Relaxed crystal structures

SbPo (Fm-3m), relaxed in r2SCAN+rVV10:
{"group": "Fm-3m", "cell": {"a": 6.418}, "sites": [["Sb", "4a", 0, 0, 0], ["Po", "4b", 0.5, 0.5, 0.5]]}

InPo (Fm-3m), relaxed in r2SCAN+rVV10:
{"group": "Fm-3m", "cell": {"a": 6.359}, "sites": [["In", "4a", 0, 0, 0], ["Po", "4b", 0.5, 0.5, 0.5]]}

LiPo (Fm-3m), relaxed in r2SCAN+rVV10:
{"group": "Fm-3m", "cell": {"a": 5.841}, "sites": [["Li", "4a", 0, 0, 0], ["Po", "4b", 0.5, 0.5, 0.5]]}

LiPo (P-6m2), relaxed in r2SCAN+rVV10:
{"group": "P-6m2", "cell": {"a": 4.45, "c": 3.214}, "sites": [["Po", "1a", 0, 0, 0], ["Li", "1d", "1/3", "2/3", 0.5]]}

NaPo (P4/mmm), relaxed in r2SCAN+rVV10:
{"group": "P4/mmm", "cell": {"a": 4.252, "c": 3.31}, "sites": [["Po", "1a", 0, 0, 0], ["Na", "1d", 0.5, 0.5, 0.5]]}

NaPo (P63/mmc), relaxed in r2SCAN+rVV10:
{"group": "P6_3/mmc", "cell": {"a": 4.962, "c": 6.469}, "sites": [["Po", "2a", 0, 0, 0], ["Na", "2c", "1/3", "2/3", 0.25]]}

PoTe (P4/mmm), relaxed in r2SCAN+rVV10:
{"group": "P4/mmm", "cell": {"a": 3.252, "c": 6.482}, "sites": [["Te", "1a", 0, 0, 0], ["Po", "1b", 0, 0, 0.5]]}

InPo (Pm-3m), relaxed in r2SCAN+rVV10:
{"group": "Pm-3m", "cell": {"a": 3.932}, "sites": [["In", "1a", 0, 0, 0], ["Po", "1b", 0.5, 0.5, 0.5]]}

HgPo (P63/mmc), relaxed in r2SCAN+rVV10:
{"group": "P6_3/mmc", "cell": {"a": 4.297, "c": 7.547}, "sites": [["Hg", "2a", 0, 0, 0], ["Po", "2c", "1/3", "2/3", 0.25]]}

TlPo (Fm-3m), relaxed in r2SCAN+rVV10:
{"group": "Fm-3m", "cell": {"a": 6.479}, "sites": [["Tl", "4a", 0, 0, 0], ["Po", "4b", 0.5, 0.5, 0.5]]}
